Relaxed structures from a DFT study of CF2 adsorbed on bare bixbyite In2O3(111)

They can include metastable forms and reference structures, such as a clean host or a free molecule. Learned potentials proposed many of the starting structures, and made any amorphous part.

A slab (CF2In48O72), relaxed in r2SCAN+rVV10 with the first 40 atoms held:
123
Lattice="14.3236 0 0 -7.1618 12.4046 0 0 0 25" pbc="T T F"
O -0.072 6.263 5
O 1.769 9.211 5
O -1.705 9.331 5
O 3.417 6.011 5.369
O -3.668 6.436 5.37
O 0.243 12.359 5.369
O 10.505 0.03 5.508
O 8.788 2.981 5.468
O 1.933 3.287 5.507
O 5.347 3.3 5.468
O 7.343 6.12 5.468
O 9.039 9.083 5.508
In -0.003 8.268 5.784
In 6.966 1.944 5.857
In 9.152 5.06 5.857
In 5.36 5.396 5.857
In -1.804 5.543 5.966
In 3.259 8.071 5.965
In -1.462 11.191 5.966
In 10.611 2.016 6.104
In 3.6 2.203 6.105
In 1.517 5.307 6.093
In 7.268 8.181 6.105
In -3.327 8.433 6.094
In 1.802 11.065 6.093
In 0.326 2.225 6.333
In -5.4 11.005 6.333
In 5.066 11.575 6.333
O 1.904 0.682 6.372
O 12.775 1.308 6.37
O 6.798 10.41 6.373
O 5.116 0.781 6.595
O 11.085 4.04 6.595
O 5.277 7.579 6.595
O -0.346 4.232 6.854
O 3.665 9.989 6.854
O -3.326 10.585 6.854
O 1.596 7.308 7.069
O -1.633 7.364 7.07
O 0.03 10.133 7.069
O 7.234 2.207 7.954
O 5.446 5.039 7.963
O 8.812 5.155 7.963
O 10.517 1.817 8.236
O 3.477 2.377 8.245
O 7.483 8.195 8.246
O 1.929 4.871 8.38
O -3.917 8.305 8.412
O 1.978 11.636 8.405
O 0.308 1.972 8.502
O -5.589 11.137 8.483
O 5.277 11.673 8.479
In 5.382 1.306 8.72
In 5.593 7.107 8.743
In 2.063 0.822 8.755
In 12.566 1.363 8.78
In 10.537 3.994 8.753
In 6.845 10.203 8.766
In -0.003 4.148 8.976
In 7.163 4.135 8.967
In -3.604 10.318 8.988
In 3.57 10.345 8.982
In 1.749 6.923 9.12
In -2.044 7.438 9.12
In 0.282 10.453 9.125
In 8.706 1.157 9.165
In 3.792 4.28 9.193
In 8.971 6.957 9.19
O -0.304 6.295 9.513
O 1.894 9.023 9.543
O -3.211 12.359 9.525
O -1.93 3.366 9.613
O 5.167 9.032 9.577
O -1.622 9.55 9.567
O 6.818 0.063 9.728
O 10.872 5.875 9.726
O 3.804 6.458 9.738
O 5.521 3.1 9.997
O 8.874 3.23 9.998
O 7.096 6.054 9.987
O 7.135 10.547 10.841
O 1.739 0.831 10.884
O 12.644 0.882 10.868
O 0.346 4.032 11.102
O 3.614 10.706 11.239
O 9.029 0.715 11.3
O 3.242 4.2 11.348
O 9.229 7.478 11.332
O -3.97 10.268 11.305
O 1.55 6.95 11.619
O -1.923 7.588 11.645
O 0.371 10.272 11.627
In -0.322 6.048 11.651
In 2.073 9.083 11.684
In -1.765 9.652 11.705
In -3.579 12.387 11.66
In 0.01 0.054 11.841
In -1.535 2.979 11.844
In 5.352 9.456 11.761
In 7.094 0.079 11.86
In 10.961 0.247 11.941
In 10.738 6.067 11.863
In 3.685 6.225 11.869
In 1.81 2.742 11.981
In 8.549 9.389 11.962
In 8.95 2.891 12.097
In 5.2 3.215 12.101
In 7.353 6.231 12.082
O 6.991 2.135 12.507
O -1.927 4.966 12.464
O 9 4.964 12.512
O 5.516 5.27 12.514
O 3.801 8.217 12.471
O 6.881 8.216 12.474
O -1.837 11.591 12.49
O 3.674 1.844 12.605
O 10.907 2.226 12.618
O 0.06 1.926 12.832
O 5.72 11.213 13.167
O -6.344 11.034 13.412
C 6.767 11.021 14.047
F 6.593 9.868 14.742
F 6.742 12.015 14.979
